Relaxed point defects in Ta3C (R-3m)

Each is one defect in a periodic cell, named by the atoms that it adds and removes. Nearby atoms may have rearranged, and its site needn't be the most stable one. Unless it was free, the lattice is the bulk crystal's, which may come from another functional.

Br in place of one C atom (BrC15Ta48), relaxed in r2SCAN:
64
Lattice="6.1413 -3.5457 -7.376 0 7.0913 -7.376 6.1413 3.5457 7.376" pbc="T T T"
Ta 6.141 1.768 -12.361
Ta 4.602 4.435 -12.361
Ta 7.681 4.435 -12.361
Ta 6.141 3.546 -9.831
Ta 4.595 -0.868 -7.376
Ta 3.071 1.773 -7.376
Ta 6.141 1.763 -7.433
Ta 1.546 4.414 -7.376
Ta 4.597 4.437 -7.433
Ta 7.685 4.437 -7.433
Ta 4.459 2.574 -5.145
Ta 7.824 2.574 -5.145
Ta 6.141 5.488 -5.145
Ta 6.141 0 -4.952
Ta 3.07 5.319 -4.952
Ta 9.212 5.319 -4.952
Ta 3.049 -0.014 -4.944
Ta 9.233 -0.014 -4.944
Ta 1.512 2.648 -4.944
Ta 10.77 2.648 -4.944
Ta 4.604 8.003 -4.944
Ta 7.678 8.003 -4.944
C 3.071 -1.773 -3.688
C 6.141 -1.776 -3.711
C 1.532 0.885 -3.665
C 4.607 0.888 -3.688
C 7.676 0.888 -3.688
C 10.75 0.885 -3.665
C 0 3.546 -3.688
C 3.072 3.546 -3.688
Br 6.141 3.546 -3.688
C 9.211 3.546 -3.688
C 1.532 6.207 -3.711
C 4.607 6.204 -3.688
C 7.676 6.204 -3.688
C 10.75 6.207 -3.711
C 6.141 8.868 -3.665
Ta 4.604 -0.912 -2.432
Ta 7.678 -0.912 -2.432
Ta 3.07 1.773 -2.424
Ta 9.212 1.773 -2.424
Ta 1.512 4.443 -2.432
Ta 10.77 4.443 -2.432
Ta 3.049 7.106 -2.432
Ta 6.141 7.092 -2.424
Ta 9.233 7.106 -2.432
Ta 6.141 1.603 -2.231
Ta 4.459 4.517 -2.231
Ta 7.824 4.517 -2.231
Ta 0 0 0
Ta 3.092 0 0
Ta 6.141 0 0
Ta 9.19 0 0
Ta 1.546 2.678 0
Ta 3.071 5.319 0
Ta 4.595 7.959 0
Ta 4.597 2.654 0.057
Ta 7.685 2.654 0.057
Ta 6.141 5.329 0.057
Ta 6.141 3.546 2.455
C 3.071 1.773 3.688
Ta 4.602 2.657 4.985
Ta 7.681 2.657 4.985
Ta 6.141 5.324 4.985
